Relaxed surfaces of GaScO3 (C2/m)

Miller indices refer to the conventional cell with roughly a = 12.6 Å, b = 3.2 Å, c = 5.9 Å, beta = 102.5°. A slab's termination, or an adsorbate's site, needn't be the most stable one. Unless it was free, the lattice is the bulk crystal's, which may come from another functional.

A (100) slab (6 Ga, 18 O and 6 Sc atoms), relaxed in r2SCAN with the first 12 atoms held:
30
Lattice="3.1667 0 0 0 5.9487 0 0 0 31.7138" pbc="T T F"
O 0 0.175 11.758
O 1.583 4.889 13.703
Sc 0 0.426 13.914
O 1.583 1.717 13.888
Ga 1.583 3.343 14.733
O 0 3.394 15.712
O 0 0.304 16.002
Ga 1.583 0.355 16.981
O 1.583 1.981 17.825
Sc 0 3.272 17.8
O 1.583 4.758 18.011
O 0 3.523 19.956
O 0 0.39 7.543
O 0 3.071 7.57
Sc 1.583 1.726 7.791
Ga 0 4.711 8.411
O 1.583 4.727 9.431
O 1.583 1.698 9.81
Ga 0 1.742 10.785
Sc 1.583 4.65 11.523
O 0 3.364 11.609
O 0 0.334 20.105
Sc 1.583 4.997 20.191
Ga 0 1.956 20.928
O 1.583 2 21.904
O 1.583 4.92 22.282
Ga 0 4.935 23.303
Sc 1.583 1.972 23.923
O 0 0.627 24.144
O 0 3.308 24.171
